Relaxed point defects in Re2RhPt8 (C2/m)

Each is one defect in a periodic cell, named by the atoms that it adds and removes. Nearby atoms may have rearranged, and its site needn't be the most stable one. Unless it was free, the lattice is the bulk crystal's, which may come from another functional.

One interstitial Cl atom (ClPt48Re12Rh6), relaxed in r2SCAN with the lattice free:
67
Lattice="-5.5331 -5.83 -6.1098 5.5331 -5.83 6.1098 -14.2397 0 -0.044" pbc="T T T"
Pt -8.265 -5.823 -5.619
Pt -10.974 -5.812 -4.931
Pt -13.805 -5.829 -4.534
Re -9.397 -7.771 -3.818
Re -16.485 -5.853 -3.808
Re -9.439 -3.888 -3.79
Pt -12.03 -7.712 -3.406
Pt -4.916 -5.814 -3.285
Pt -12.053 -3.888 -3.345
Pt -14.849 -7.792 -2.877
Pt -7.736 -5.894 -2.756
Pt -14.841 -3.888 -2.847
Re -3.281 -7.753 -2.354
Re -10.369 -5.835 -2.343
Re -3.224 -3.888 -2.245
Pt -12.934 -9.718 -1.938
Pt -13.066 -5.788 -1.701
Pt -13.066 -1.988 -1.701
Pt -5.961 -7.777 -1.627
Pt -5.96 -3.888 -1.56
Pt -1.873 -9.718 -1.336
Pt -8.791 -7.794 -1.23
Pt -1.675 -5.824 -1.211
Pt -8.789 -3.888 -1.224
Pt -1.675 -1.952 -1.211
Pt -4.437 -9.718 -0.471
Pt -11.501 -7.784 -0.543
Pt -4.361 -5.848 -0.492
Pt -11.486 -3.888 -0.534
Pt -4.361 -1.928 -0.492
Cl -14.236 -9.718 -0.048
Rh -7.116 -9.718 -0.026
Rh -14.236 -7.521 -0.048
Rh -7.116 -5.849 -0.026
Rh -14.236 -3.888 -0.048
Rh -7.116 -1.927 -0.026
Rh -14.236 -0.255 -0.048
Pt -9.795 -9.718 0.42
Pt -9.872 -5.848 0.441
Pt -9.872 -1.928 0.441
Pt -2.732 -7.784 0.491
Pt -2.746 -3.888 0.482
Pt -5.441 -7.794 1.179
Pt -12.558 -5.824 1.159
Pt -5.444 -3.888 1.172
Pt -12.558 -1.952 1.159
Pt -12.36 -9.718 1.285
Pt -8.273 -3.888 1.509
Pt -8.272 -7.777 1.575
Pt -1.166 -5.788 1.649
Pt -1.166 -1.988 1.649
Pt -1.299 -9.718 1.887
Re -11.008 -3.888 2.193
Re -10.952 -7.753 2.302
Re -3.864 -5.835 2.291
Pt -6.497 -5.894 2.704
Pt 0.617 -7.792 2.825
Pt 0.608 -3.888 2.796
Pt -9.316 -5.814 3.233
Pt -2.18 -3.888 3.293
Pt -2.203 -7.712 3.354
Re -4.793 -3.888 3.739
Re -4.836 -7.771 3.767
Re 2.252 -5.853 3.756
Pt -0.428 -5.829 4.483
Pt -3.258 -5.812 4.88
Pt -5.968 -5.823 5.567
